Relaxed structures from a DFT study of the etch step (*NH)(*O)SiF2 + H2O(g) → (*O)SiF2(OH) + *NH2 (H2O breaking the Si-N back bond; once the site has reacted with 1 HF) on amorphous Si2N2O with 1.7 NH2, 3.4 OH and 3.4 NH per nm²

They can include metastable forms, forms that only their symmetry keeps from distorting, and reference structures, such as a clean host or a free molecule. Many lattices were held, and may come from another functional. Learned potentials proposed many of the starting structures, and made any amorphous part.

A slab (2 F, 24 H, 38 N, 17 O and 35 Si atoms), relaxed in r2SCAN+rVV10 with the first 43 atoms held:
116
Lattice="10.922 0 0 0.0679 10.7905 0 0 0 25" pbc="T T F"
H 0.708 9.594 6
H 10.115 7.177 6.79
N 0.896 10.101 6.853
H 7.609 5.787 6.981
H 4.85 7.588 7.139
H 3.106 3.447 7.18
H 0.412 4.178 7.151
H 6.426 8.573 7.28
H 3.903 5.499 7.486
H 7.761 3.693 7.649
O 9.733 1.228 7.785
H 4.053 0.94 7.923
N 7.094 8.241 7.956
Si 10.594 10.637 7.956
N 2.712 3.195 8.079
Si 4.576 6.609 8.206
Si 7.427 6.565 8.23
Si 10.137 7.73 8.165
N 9.49 9.339 8.226
N 7.232 0.273 8.261
Si 1.631 9.395 8.302
H 3.095 9.39 8.338
N 7.762 3.069 8.437
Si 1.142 3.917 8.402
H 6.286 0.528 8.525
Si 8.35 1.501 8.583
N 0.922 7.84 8.628
Si 3.59 1.934 8.909
Si 7.85 9.495 8.861
N 6.018 6.035 9.082
N 8.939 6.819 9.06
N 0.775 10.541 9.269
N 3.588 7.161 9.469
O 0.424 2.97 9.571
N 1.164 5.246 9.554
Si 1.85 6.815 9.665
O 4.874 2.335 9.835
O 2.588 1.441 10.069
Si 8.107 3.356 10.133
N 8.503 1.684 10.305
N 9.365 4.446 10.44
Si 9.002 6.091 10.548
Si 0.161 4.258 10.594
Si 1.464 0.431 10.613
N 7.656 9.663 10.612
Si 6.156 5.46 10.716
N 6.689 3.829 10.953
Si 3.836 7.167 11.189
Si 7.775 0.539 11.259
Si 5.574 2.562 11.283
N 7.505 6.331 11.344
O 10.331 6.601 11.306
O 2.445 10.01 11.27
N 2.103 7.236 11.352
O 4.788 5.873 11.488
N 0.457 1.025 11.91
N 6.275 1.112 11.963
Si 1.801 8.755 12.072
N 0.135 9.082 12.104
O 4.402 8.353 12.154
O 4.584 3.356 12.271
N 0.386 4.011 12.347
Si 7.958 9.219 12.323
N 8.811 10.729 12.536
Si 10.406 7.619 12.583
Si 10.475 10.598 12.7
Si 0.834 2.418 12.885
Si 7.937 6.433 12.986
N 8.802 7.911 12.97
Si 5.916 0.192 13.446
N 2.448 2.292 13.364
N 6.628 9.347 13.415
Si 3.73 3.371 13.613
Si 10.641 5.041 13.724
N 8.888 5.16 13.68
N 0.33 6.696 13.741
N 2.325 8.623 13.72
Si 3.989 8.996 13.654
N 4.288 10.71 13.707
O 3.415 4.878 14.148
N 6.777 6.463 14.212
O 10.914 2.128 14.28
O 10.723 10.441 14.33
Si 3.248 1.15 14.419
O 6.62 1.004 14.689
Si 6.456 8.115 14.706
Si 1.4 7.602 14.765
N 4.396 2.407 14.865
O 6.722 3.743 14.862
Si 7.635 5.086 14.924
N 4.8 8.324 14.985
Si 0.343 0.852 15.241
N 0.174 4.547 15.287
Si 6.028 2.357 15.382
N 2.027 0.646 15.504
H 0.22 3.604 15.622
H 4.283 7.745 15.629
H 10.824 9.017 15.562
Si 3.316 5.277 15.705
N 2.379 6.665 15.845
H 0.674 5.203 15.863
O 0.565 8.409 15.921
O 7.392 8.426 16.006
H 2.306 10.69 16.159
F 4.764 5.505 16.329
H 7.838 7.634 16.351
H 9.24 5.286 16.548
N 8.235 5.432 16.487
F 2.733 4.142 16.646
H 9.569 0.882 16.678
O 10.53 0.946 16.679
H 2.187 6.963 16.797
N 6.342 2.199 17.049
H 7.782 4.985 17.274
H 6.282 1.268 17.438
H 5.928 2.864 17.687

A slab (2 F, 24 H, 38 N, 17 O and 35 Si atoms), relaxed in r2SCAN+rVV10 with the first 43 atoms held:
116
Lattice="10.922 0 0 0.0679 10.7905 0 0 0 25" pbc="T T F"
H 0.708 9.594 6
H 10.115 7.177 6.79
N 0.896 10.101 6.853
H 7.609 5.787 6.981
H 4.85 7.588 7.139
H 3.106 3.447 7.18
H 0.412 4.178 7.151
H 6.426 8.573 7.28
H 3.903 5.499 7.486
H 7.761 3.693 7.649
O 9.733 1.228 7.785
H 4.053 0.94 7.923
N 7.094 8.241 7.956
Si 10.594 10.637 7.956
N 2.712 3.195 8.079
Si 4.576 6.609 8.206
Si 7.427 6.565 8.23
Si 10.137 7.73 8.165
N 9.49 9.339 8.226
N 7.232 0.273 8.261
Si 1.631 9.395 8.302
H 3.095 9.39 8.338
N 7.762 3.069 8.437
Si 1.142 3.917 8.402
H 6.286 0.528 8.525
Si 8.35 1.501 8.583
N 0.922 7.84 8.628
Si 3.59 1.934 8.909
Si 7.85 9.495 8.861
N 6.018 6.035 9.082
N 8.939 6.819 9.06
N 0.775 10.541 9.269
N 3.588 7.161 9.469
O 0.424 2.97 9.571
N 1.164 5.246 9.554
Si 1.85 6.815 9.665
O 4.874 2.335 9.835
O 2.588 1.441 10.069
Si 8.107 3.356 10.133
N 8.503 1.684 10.305
N 9.365 4.446 10.44
Si 9.002 6.091 10.548
Si 0.161 4.258 10.594
Si 1.466 0.428 10.613
N 7.66 9.663 10.609
Si 6.16 5.465 10.721
N 6.69 3.832 10.953
Si 3.834 7.165 11.19
Si 7.773 0.542 11.261
Si 5.57 2.569 11.285
O 10.329 6.614 11.298
O 2.447 10.011 11.275
N 7.509 6.335 11.357
N 2.102 7.238 11.35
O 4.791 5.876 11.492
N 0.451 1.021 11.905
N 6.271 1.114 11.965
Si 1.809 8.755 12.081
N 0.142 9.087 12.125
O 4.398 8.346 12.161
O 4.578 3.368 12.265
N 0.397 4.007 12.337
Si 7.961 9.212 12.309
N 8.809 10.725 12.536
Si 10.415 7.617 12.585
Si 10.473 10.603 12.705
Si 0.842 2.414 12.87
Si 7.957 6.432 13.001
N 8.813 7.919 12.987
N 2.455 2.263 13.341
Si 5.912 0.18 13.44
N 6.623 9.336 13.387
Si 3.716 3.364 13.605
Si 10.653 5.03 13.711
N 8.9 5.159 13.688
N 0.339 6.683 13.726
N 2.329 8.609 13.728
Si 3.991 8.976 13.669
N 4.292 10.688 13.716
O 3.347 4.849 14.15
O 10.914 2.14 14.26
N 6.817 6.48 14.25
O 10.702 10.469 14.35
Si 3.253 1.138 14.411
O 6.618 0.971 14.695
Si 6.456 8.129 14.697
N 4.404 2.396 14.845
O 6.776 3.688 14.759
Si 1.401 7.576 14.767
Si 7.629 5.063 14.936
N 4.804 8.3 15.003
Si 0.348 0.891 15.244
N 0.319 4.524 15.233
Si 6.042 2.354 15.345
H 10.952 9.137 15.418
N 2.026 0.647 15.498
H 0.054 3.631 15.61
H 4.297 7.635 15.571
Si 3.21 5.215 15.72
H 8.292 8.701 15.82
H 0.158 5.238 15.934
N 2.369 6.664 15.859
O 0.523 8.424 15.863
O 7.362 8.535 16.006
H 2.302 10.7 16.164
F 4.684 5.425 16.305
N 8.099 5.216 16.545
O 10.536 1.015 16.681
H 9.574 1.054 16.679
F 2.676 4.081 16.682
H 2.191 6.975 16.809
N 6.378 2.268 17.018
H 8.21 6.119 16.978
H 7.946 4.468 17.203
H 6.268 1.359 17.45
H 5.945 2.969 17.607

A slab (2 F, 24 H, 38 N, 17 O and 35 Si atoms), relaxed in r2SCAN+rVV10 with the first 43 atoms held:
116
Lattice="10.922 0 0 0.0679 10.7905 0 0 0 25" pbc="T T F"
H 0.708 9.594 6
H 10.115 7.177 6.79
N 0.896 10.101 6.853
H 7.609 5.787 6.981
H 4.85 7.588 7.139
H 3.106 3.447 7.18
H 0.412 4.178 7.151
H 6.426 8.573 7.28
H 3.903 5.499 7.486
H 7.761 3.693 7.649
O 9.733 1.228 7.785
H 4.053 0.94 7.923
N 7.094 8.241 7.956
Si 10.594 10.637 7.956
N 2.712 3.195 8.079
Si 4.576 6.609 8.206
Si 7.427 6.565 8.23
Si 10.137 7.73 8.165
N 9.49 9.339 8.226
N 7.232 0.273 8.261
Si 1.631 9.395 8.302
H 3.095 9.39 8.338
N 7.762 3.069 8.437
Si 1.142 3.917 8.402
H 6.286 0.528 8.525
Si 8.35 1.501 8.583
N 0.922 7.84 8.628
Si 3.59 1.934 8.909
Si 7.85 9.495 8.861
N 6.018 6.035 9.082
N 8.939 6.819 9.06
N 0.775 10.541 9.269
N 3.588 7.161 9.469
O 0.424 2.97 9.571
N 1.164 5.246 9.554
Si 1.85 6.815 9.665
O 4.874 2.335 9.835
O 2.588 1.441 10.069
Si 8.107 3.356 10.133
N 8.503 1.684 10.305
N 9.365 4.446 10.44
Si 9.002 6.091 10.548
Si 0.161 4.258 10.594
Si 1.465 0.429 10.612
N 7.656 9.668 10.609
Si 6.159 5.463 10.72
N 6.689 3.831 10.952
Si 3.834 7.164 11.189
Si 7.775 0.544 11.263
Si 5.571 2.569 11.285
O 10.333 6.606 11.3
O 2.448 10.01 11.271
N 7.508 6.331 11.358
N 2.102 7.237 11.35
O 4.79 5.875 11.491
N 0.454 1.022 11.906
N 6.276 1.122 11.976
Si 1.804 8.756 12.075
N 0.138 9.087 12.108
O 4.399 8.348 12.155
O 4.576 3.367 12.263
N 0.398 4.008 12.338
Si 7.962 9.216 12.31
N 8.809 10.728 12.538
Si 10.413 7.62 12.58
Si 10.475 10.6 12.703
Si 0.842 2.415 12.875
Si 7.96 6.433 13.001
N 8.81 7.918 12.968
Si 5.907 0.18 13.44
N 2.455 2.272 13.35
N 6.622 9.339 13.389
Si 3.722 3.366 13.607
Si 10.657 5.037 13.709
N 8.905 5.158 13.682
N 0.334 6.695 13.732
N 2.323 8.616 13.723
Si 3.985 8.981 13.657
N 4.286 10.692 13.704
O 3.368 4.856 14.146
O 10.919 2.132 14.267
N 6.825 6.478 14.259
O 10.714 10.453 14.339
Si 3.254 1.14 14.409
O 6.6 0.943 14.73
Si 6.458 8.122 14.688
N 4.416 2.394 14.842
O 6.812 3.675 14.762
Si 1.401 7.587 14.77
Si 7.642 5.066 14.938
N 4.803 8.305 14.986
Si 0.352 0.868 15.238
N 0.321 4.525 15.227
Si 6.052 2.358 15.353
N 2.033 0.638 15.497
H 10.83 9.023 15.527
H 0.106 3.62 15.604
H 4.293 7.663 15.577
Si 3.239 5.232 15.713
H 0.229 5.24 15.937
N 2.386 6.674 15.85
O 0.552 8.408 15.909
O 7.44 8.467 15.959
H 2.303 10.659 16.128
H 7.5 9.406 16.164
F 4.709 5.441 16.298
N 8.036 5.276 16.564
O 10.536 1 16.675
H 9.575 1.064 16.662
F 2.691 4.1 16.672
H 2.193 6.97 16.802
H 8.354 6.181 16.882
N 6.406 2.323 17.023
H 8.374 4.516 17.133
H 6.247 3.194 17.516
H 6.035 1.559 17.572

A slab (2 F, 26 H, 38 N, 18 O and 35 Si atoms), relaxed in r2SCAN+rVV10 with the first 43 atoms held:
119
Lattice="10.922 0 0 0.0679 10.7905 0 0 0 25" pbc="T T F"
H 0.708 9.594 6
H 10.115 7.177 6.79
N 0.896 10.101 6.853
H 7.609 5.787 6.981
H 4.85 7.588 7.139
H 3.106 3.447 7.18
H 0.412 4.178 7.151
H 6.426 8.573 7.28
H 3.903 5.499 7.486
H 7.761 3.693 7.649
O 9.733 1.228 7.785
H 4.053 0.94 7.923
N 7.094 8.241 7.956
Si 10.594 10.637 7.956
N 2.712 3.195 8.079
Si 4.576 6.609 8.206
Si 7.427 6.565 8.23
Si 10.137 7.73 8.165
N 9.49 9.339 8.226
N 7.232 0.273 8.261
Si 1.631 9.395 8.302
H 3.095 9.39 8.338
N 7.762 3.069 8.437
Si 1.142 3.917 8.402
H 6.286 0.528 8.525
Si 8.35 1.501 8.583
N 0.922 7.84 8.628
Si 3.59 1.934 8.909
Si 7.85 9.495 8.861
N 6.018 6.035 9.082
N 8.939 6.819 9.06
N 0.775 10.541 9.269
N 3.588 7.161 9.469
O 0.424 2.97 9.571
N 1.164 5.246 9.554
Si 1.85 6.815 9.665
O 4.874 2.335 9.835
O 2.588 1.441 10.069
Si 8.107 3.356 10.133
N 8.503 1.684 10.305
N 9.365 4.446 10.44
Si 9.002 6.091 10.548
Si 0.161 4.258 10.594
Si 1.455 0.446 10.609
N 7.645 9.668 10.607
Si 6.166 5.468 10.731
N 6.684 3.832 10.955
Si 3.837 7.177 11.17
Si 7.75 0.553 11.264
Si 5.53 2.599 11.317
O 10.348 6.611 11.271
N 2.103 7.259 11.34
O 2.456 10.045 11.27
N 7.526 6.317 11.387
O 4.808 5.911 11.507
N 0.43 1.044 11.891
N 6.26 1.135 12.004
O 4.406 8.396 12.078
Si 1.814 8.785 12.052
N 0.148 9.119 12.102
O 4.554 3.448 12.285
N 0.456 4.005 12.331
Si 7.976 9.21 12.299
Si 10.433 7.641 12.534
N 8.8 10.731 12.525
Si 10.464 10.629 12.699
Si 0.901 2.397 12.869
Si 8.027 6.411 13.024
N 8.842 7.916 12.956
N 2.516 2.172 13.275
N 6.664 9.322 13.4
Si 5.96 0.172 13.484
Si 3.676 3.385 13.648
Si 4.019 8.925 13.616
N 9.005 5.146 13.707
Si 10.757 5.062 13.66
N 0.37 6.719 13.671
N 2.344 8.633 13.691
N 4.372 10.593 13.814
O 0.095 2.189 14.303
O 3.076 4.738 14.284
N 6.934 6.45 14.313
O 10.687 10.524 14.335
Si 3.307 1.091 14.384
H 4.584 6.968 14.641
N 4.49 2.329 14.74
Si 1.377 7.645 14.707
Si 6.477 8.088 14.675
O 6.689 0.924 14.765
O 6.865 3.658 14.759
N 4.771 7.959 14.814
Si 7.742 5.011 14.958
Si 0.422 0.887 15.246
Si 6.075 2.345 15.341
N 0.487 4.652 15.25
N 2.079 0.525 15.428
H 10.798 9.094 15.428
H 0.3 3.691 15.518
N 2.354 6.712 15.842
O 0.484 8.443 15.816
H 10.897 5.212 15.935
H 3.308 7.092 15.862
Si 2.506 4.795 15.975
O 7.27 8.591 16.011
H 7.516 9.522 15.991
H 2.329 10.5 16.001
F 2.347 3.159 16.139
F 4.07 4.914 16.521
N 8.282 5.104 16.552
O 10.639 1.02 16.697
H 9.688 1.166 16.713
H 1.973 6.905 16.773
N 6.327 2.348 17.034
H 8.473 5.996 16.985
H 7.986 4.402 17.216
H 6.148 1.477 17.518
H 5.819 3.085 17.513
O 1.741 5.074 17.495
H 1.691 4.271 18.018

A slab (2 F, 26 H, 38 N, 18 O and 35 Si atoms), relaxed in r2SCAN+rVV10 with the first 43 atoms held:
119
Lattice="10.922 0 0 0.0679 10.7905 0 0 0 25" pbc="T T F"
H 0.708 9.594 6
H 10.115 7.177 6.79
N 0.896 10.101 6.853
H 7.609 5.787 6.981
H 4.85 7.588 7.139
H 3.106 3.447 7.18
H 0.412 4.178 7.151
H 6.426 8.573 7.28
H 3.903 5.499 7.486
H 7.761 3.693 7.649
O 9.733 1.228 7.785
H 4.053 0.94 7.923
N 7.094 8.241 7.956
Si 10.594 10.637 7.956
N 2.712 3.195 8.079
Si 4.576 6.609 8.206
Si 7.427 6.565 8.23
Si 10.137 7.73 8.165
N 9.49 9.339 8.226
N 7.232 0.273 8.261
Si 1.631 9.395 8.302
H 3.095 9.39 8.338
N 7.762 3.069 8.437
Si 1.142 3.917 8.402
H 6.286 0.528 8.525
Si 8.35 1.501 8.583
N 0.922 7.84 8.628
Si 3.59 1.934 8.909
Si 7.85 9.495 8.861
N 6.018 6.035 9.082
N 8.939 6.819 9.06
N 0.775 10.541 9.269
N 3.588 7.161 9.469
O 0.424 2.97 9.571
N 1.164 5.246 9.554
Si 1.85 6.815 9.665
O 4.874 2.335 9.835
O 2.588 1.441 10.069
Si 8.107 3.356 10.133
N 8.503 1.684 10.305
N 9.365 4.446 10.44
Si 9.002 6.091 10.548
Si 0.161 4.258 10.594
Si 1.464 0.43 10.611
N 7.659 9.667 10.609
Si 6.163 5.467 10.724
N 6.69 3.832 10.951
Si 3.835 7.164 11.185
Si 7.775 0.543 11.263
Si 5.57 2.572 11.284
O 10.335 6.611 11.294
N 2.103 7.238 11.349
O 2.448 10.013 11.268
N 7.511 6.33 11.373
O 4.792 5.877 11.493
N 0.448 1.022 11.901
N 6.276 1.122 11.975
O 4.406 8.354 12.138
Si 1.808 8.758 12.07
N 0.143 9.09 12.12
O 4.57 3.37 12.256
N 0.407 4.01 12.333
Si 7.964 9.211 12.307
N 8.809 10.726 12.539
Si 10.419 7.618 12.579
Si 10.474 10.604 12.704
Si 0.841 2.415 12.865
Si 7.973 6.43 13.021
N 8.819 7.919 12.972
N 2.453 2.259 13.334
Si 5.908 0.177 13.434
N 6.621 9.334 13.38
Si 3.714 3.361 13.598
Si 3.997 8.974 13.646
Si 10.668 5.031 13.71
N 8.92 5.149 13.681
N 0.345 6.689 13.726
N 2.337 8.61 13.712
N 4.289 10.684 13.703
O 3.347 4.845 14.147
O 10.913 2.147 14.256
N 6.875 6.485 14.313
O 10.711 10.475 14.347
Si 3.251 1.133 14.4
O 6.6 0.938 14.728
O 6.76 3.683 14.702
Si 6.464 8.126 14.691
N 4.406 2.385 14.829
Si 1.424 7.574 14.75
Si 7.672 5.02 14.952
N 4.805 8.282 14.97
Si 0.352 0.899 15.242
N 0.342 4.529 15.23
Si 6.041 2.362 15.33
H 10.974 9.152 15.387
N 2.029 0.648 15.492
H 0.076 3.637 15.61
H 4.298 7.63 15.552
Si 3.217 5.21 15.718
O 0.573 8.462 15.846
H 0.186 5.243 15.934
N 2.377 6.662 15.853
O 7.408 8.612 15.955
H 7.447 9.574 16.024
H 2.302 10.71 16.168
F 4.691 5.422 16.295
N 8.13 5.034 16.557
O 10.553 1.028 16.683
H 9.595 1.121 16.699
F 2.684 4.074 16.677
H 2.224 6.99 16.802
N 6.389 2.331 17.003
H 8.711 5.763 16.974
H 10.246 7.751 16.998
H 8.066 4.189 17.104
H 8.725 7.839 17.068
H 6.139 1.495 17.514
H 6.082 3.139 17.532
O 9.482 7.39 17.481

A slab (2 F, 26 H, 38 N, 18 O and 35 Si atoms), relaxed in r2SCAN+rVV10 with the first 43 atoms held:
119
Lattice="10.922 0 0 0.0679 10.7905 0 0 0 25" pbc="T T F"
H 0.708 9.594 6
H 10.115 7.177 6.79
N 0.896 10.101 6.853
H 7.609 5.787 6.981
H 4.85 7.588 7.139
H 3.106 3.447 7.18
H 0.412 4.178 7.151
H 6.426 8.573 7.28
H 3.903 5.499 7.486
H 7.761 3.693 7.649
O 9.733 1.228 7.785
H 4.053 0.94 7.923
N 7.094 8.241 7.956
Si 10.594 10.637 7.956
N 2.712 3.195 8.079
Si 4.576 6.609 8.206
Si 7.427 6.565 8.23
Si 10.137 7.73 8.165
N 9.49 9.339 8.226
N 7.232 0.273 8.261
Si 1.631 9.395 8.302
H 3.095 9.39 8.338
N 7.762 3.069 8.437
Si 1.142 3.917 8.402
H 6.286 0.528 8.525
Si 8.35 1.501 8.583
N 0.922 7.84 8.628
Si 3.59 1.934 8.909
Si 7.85 9.495 8.861
N 6.018 6.035 9.082
N 8.939 6.819 9.06
N 0.775 10.541 9.269
N 3.588 7.161 9.469
O 0.424 2.97 9.571
N 1.164 5.246 9.554
Si 1.85 6.815 9.665
O 4.874 2.335 9.835
O 2.588 1.441 10.069
Si 8.107 3.356 10.133
N 8.503 1.684 10.305
N 9.365 4.446 10.44
Si 9.002 6.091 10.548
Si 0.161 4.258 10.594
Si 1.463 0.432 10.613
N 7.658 9.665 10.615
Si 6.156 5.46 10.716
N 6.689 3.83 10.953
Si 3.835 7.168 11.189
Si 7.776 0.542 11.262
Si 5.572 2.564 11.283
N 7.504 6.332 11.342
O 10.328 6.604 11.308
O 2.443 10.009 11.272
N 2.103 7.237 11.351
O 4.789 5.876 11.489
N 0.453 1.026 11.905
N 6.273 1.114 11.965
Si 1.795 8.755 12.071
N 0.13 9.083 12.107
O 4.405 8.352 12.159
O 4.581 3.362 12.265
N 0.385 4.01 12.347
Si 7.96 9.225 12.325
N 8.813 10.733 12.54
Si 10.403 7.62 12.587
Si 10.478 10.603 12.705
Si 0.834 2.415 12.886
Si 7.934 6.434 12.983
N 8.798 7.913 12.975
N 2.449 2.278 13.356
N 6.63 9.357 13.418
Si 5.914 0.204 13.453
Si 3.722 3.365 13.604
Si 3.981 9.007 13.648
Si 10.642 5.039 13.723
N 8.885 5.166 13.684
N 0.33 6.694 13.738
N 2.323 8.621 13.718
N 4.288 10.712 13.726
O 3.391 4.87 14.14
N 6.766 6.466 14.206
O 10.907 2.129 14.276
O 10.746 10.446 14.33
Si 3.246 1.158 14.448
O 6.615 1.018 14.691
Si 6.463 8.118 14.692
Si 1.397 7.6 14.765
N 4.396 2.418 14.862
O 6.735 3.747 14.888
Si 7.636 5.095 14.929
N 4.796 8.336 14.999
Si 0.346 0.862 15.254
N 0.177 4.545 15.283
Si 6.022 2.365 15.399
N 2.021 0.689 15.536
H 4.292 7.626 15.514
H 0.221 3.605 15.625
H 10.845 9.036 15.557
Si 3.287 5.25 15.703
N 2.385 6.662 15.837
H 0.634 5.215 15.88
O 0.553 8.395 15.918
O 7.367 8.425 16.014
H 2.312 0.115 16.324
F 4.738 5.477 16.326
H 7.832 7.637 16.348
H 4.682 9.661 16.349
N 8.233 5.475 16.487
F 2.698 4.122 16.644
H 9.234 5.317 16.563
H 9.546 0.9 16.668
O 10.508 0.957 16.678
H 2.235 6.998 16.785
O 4.452 10.347 17.016
N 6.318 2.205 17.067
H 7.767 5.061 17.285
H 5.959 1.331 17.439
H 6.009 2.964 17.661
H 4.721 9.961 17.856

A slab (2 F, 26 H, 38 N, 18 O and 35 Si atoms), relaxed in r2SCAN+rVV10 with the first 43 atoms held:
119
Lattice="10.922 0 0 0.0679 10.7905 0 0 0 25" pbc="T T F"
H 0.708 9.594 6
H 10.115 7.177 6.79
N 0.896 10.101 6.853
H 7.609 5.787 6.981
H 4.85 7.588 7.139
H 3.106 3.447 7.18
H 0.412 4.178 7.151
H 6.426 8.573 7.28
H 3.903 5.499 7.486
H 7.761 3.693 7.649
O 9.733 1.228 7.785
H 4.053 0.94 7.923
N 7.094 8.241 7.956
Si 10.594 10.637 7.956
N 2.712 3.195 8.079
Si 4.576 6.609 8.206
Si 7.427 6.565 8.23
Si 10.137 7.73 8.165
N 9.49 9.339 8.226
N 7.232 0.273 8.261
Si 1.631 9.395 8.302
H 3.095 9.39 8.338
N 7.762 3.069 8.437
Si 1.142 3.917 8.402
H 6.286 0.528 8.525
Si 8.35 1.501 8.583
N 0.922 7.84 8.628
Si 3.59 1.934 8.909
Si 7.85 9.495 8.861
N 6.018 6.035 9.082
N 8.939 6.819 9.06
N 0.775 10.541 9.269
N 3.588 7.161 9.469
O 0.424 2.97 9.571
N 1.164 5.246 9.554
Si 1.85 6.815 9.665
O 4.874 2.335 9.835
O 2.588 1.441 10.069
Si 8.107 3.356 10.133
N 8.503 1.684 10.305
N 9.365 4.446 10.44
Si 9.002 6.091 10.548
Si 0.161 4.258 10.594
Si 1.465 0.43 10.611
N 7.659 9.669 10.611
Si 6.16 5.465 10.721
N 6.689 3.832 10.952
Si 3.834 7.167 11.189
Si 7.775 0.544 11.265
Si 5.569 2.571 11.286
O 10.336 6.607 11.293
O 2.448 10.013 11.27
N 7.509 6.331 11.36
N 2.102 7.239 11.35
O 4.793 5.88 11.493
N 0.453 1.024 11.904
N 6.277 1.123 11.978
Si 1.805 8.759 12.073
N 0.139 9.088 12.108
O 4.392 8.351 12.159
O 4.577 3.374 12.264
N 0.398 4.005 12.337
Si 7.964 9.215 12.312
N 8.811 10.728 12.542
Si 10.416 7.618 12.573
Si 10.477 10.603 12.701
Si 0.844 2.414 12.874
Si 7.964 6.43 13.003
N 8.815 7.915 12.968
N 2.457 2.268 13.343
Si 5.906 0.177 13.441
N 6.624 9.337 13.388
Si 3.718 3.369 13.605
Si 10.658 5.03 13.706
N 8.908 5.155 13.685
N 0.34 6.684 13.717
N 2.315 8.623 13.726
Si 3.98 8.984 13.663
N 4.285 10.693 13.704
O 3.356 4.855 14.152
O 10.92 2.134 14.269
N 6.832 6.476 14.264
O 10.732 10.462 14.337
Si 3.257 1.142 14.414
O 6.597 0.941 14.732
Si 6.458 8.12 14.689
N 4.418 2.398 14.837
O 6.819 3.671 14.777
Si 1.397 7.574 14.752
Si 7.648 5.064 14.943
N 4.805 8.303 14.98
Si 0.375 0.876 15.241
N 0.333 4.528 15.224
Si 6.048 2.355 15.355
H 10.837 9.069 15.411
N 2.047 0.663 15.516
H 0.124 3.624 15.606
H 4.3 7.701 15.613
Si 3.225 5.242 15.717
O 0.477 8.404 15.85
H 0.243 5.244 15.934
N 2.368 6.682 15.853
O 7.435 8.469 15.962
H 7.448 9.404 16.194
F 4.691 5.467 16.308
H 2.346 10.789 16.259
N 8.05 5.269 16.566
H 9.59 1.027 16.657
O 10.551 0.972 16.681
F 2.692 4.101 16.674
H 2.372 7.115 16.774
H 8.394 6.161 16.891
N 6.375 2.309 17.032
H 8.3 4.496 17.163
H 1.433 9.064 17.168
H 6.164 3.168 17.529
H 5.994 1.53 17.554
O 2.241 9.318 17.664
H 1.929 9.705 18.487

A slab (2 F, 26 H, 38 N, 18 O and 35 Si atoms), relaxed in r2SCAN+rVV10 with the first 43 atoms held:
119
Lattice="10.922 0 0 0.0679 10.7905 0 0 0 25" pbc="T T F"
H 0.708 9.594 6
H 10.115 7.177 6.79
N 0.896 10.101 6.853
H 7.609 5.787 6.981
H 4.85 7.588 7.139
H 3.106 3.447 7.18
H 0.412 4.178 7.151
H 6.426 8.573 7.28
H 3.903 5.499 7.486
H 7.761 3.693 7.649
O 9.733 1.228 7.785
H 4.053 0.94 7.923
N 7.094 8.241 7.956
Si 10.594 10.637 7.956
N 2.712 3.195 8.079
Si 4.576 6.609 8.206
Si 7.427 6.565 8.23
Si 10.137 7.73 8.165
N 9.49 9.339 8.226
N 7.232 0.273 8.261
Si 1.631 9.395 8.302
H 3.095 9.39 8.338
N 7.762 3.069 8.437
Si 1.142 3.917 8.402
H 6.286 0.528 8.525
Si 8.35 1.501 8.583
N 0.922 7.84 8.628
Si 3.59 1.934 8.909
Si 7.85 9.495 8.861
N 6.018 6.035 9.082
N 8.939 6.819 9.06
N 0.775 10.541 9.269
N 3.588 7.161 9.469
O 0.424 2.97 9.571
N 1.164 5.246 9.554
Si 1.85 6.815 9.665
O 4.874 2.335 9.835
O 2.588 1.441 10.069
Si 8.107 3.356 10.133
N 8.503 1.684 10.305
N 9.365 4.446 10.44
Si 9.002 6.091 10.548
Si 0.161 4.258 10.594
Si 1.464 0.43 10.612
N 7.654 9.667 10.611
Si 6.16 5.464 10.721
N 6.69 3.831 10.953
Si 3.834 7.167 11.189
Si 7.773 0.544 11.263
Si 5.569 2.57 11.285
O 10.33 6.61 11.301
N 2.102 7.238 11.35
O 2.445 10.011 11.271
N 7.511 6.326 11.36
O 4.792 5.879 11.492
N 0.452 1.024 11.903
N 6.277 1.124 11.979
Si 1.8 8.756 12.073
N 0.135 9.088 12.116
O 4.403 8.352 12.152
O 4.572 3.37 12.257
N 0.392 4.013 12.337
Si 7.96 9.216 12.313
N 8.807 10.728 12.538
Si 10.41 7.619 12.585
Si 10.473 10.605 12.702
Si 0.834 2.421 12.87
Si 7.961 6.43 13.004
N 8.807 7.917 12.974
N 2.447 2.282 13.343
Si 5.908 0.185 13.444
N 6.624 9.342 13.399
Si 3.714 3.379 13.599
Si 10.668 5.036 13.731
N 8.906 5.166 13.717
N 0.335 6.696 13.734
N 2.326 8.617 13.718
Si 3.984 8.99 13.652
N 4.284 10.701 13.7
O 3.38 4.872 14.137
N 6.801 6.471 14.238
O 10.903 2.133 14.254
O 10.704 10.466 14.343
Si 3.247 1.149 14.4
O 6.6 0.949 14.736
Si 6.442 8.113 14.681
N 4.406 2.403 14.831
O 6.801 3.675 14.785
Si 1.41 7.588 14.764
Si 7.623 5.073 14.94
N 4.793 8.314 14.984
Si 0.348 0.886 15.238
N 0.357 4.515 15.226
Si 6.031 2.355 15.357
H 10.891 9.117 15.405
N 2.028 0.647 15.487
H 0.148 3.604 15.591
H 4.268 7.721 15.613
Si 3.243 5.255 15.704
N 2.376 6.687 15.866
O 0.535 8.461 15.853
H 0.281 5.207 15.97
O 7.417 8.398 15.975
H 2.302 10.688 16.141
H 7.492 9.319 16.239
F 4.728 5.471 16.268
N 8.039 5.329 16.577
O 10.546 1.016 16.68
H 9.592 1.135 16.683
F 2.732 4.119 16.675
H 1.973 6.785 16.798
H 7.744 6.227 16.945
N 6.329 2.292 17.041
H 10.649 7.248 17.064
H 7.82 4.583 17.226
H 9.803 5.976 17.241
H 6.137 1.412 17.502
O 10.64 6.39 17.52
H 5.906 3.033 17.588
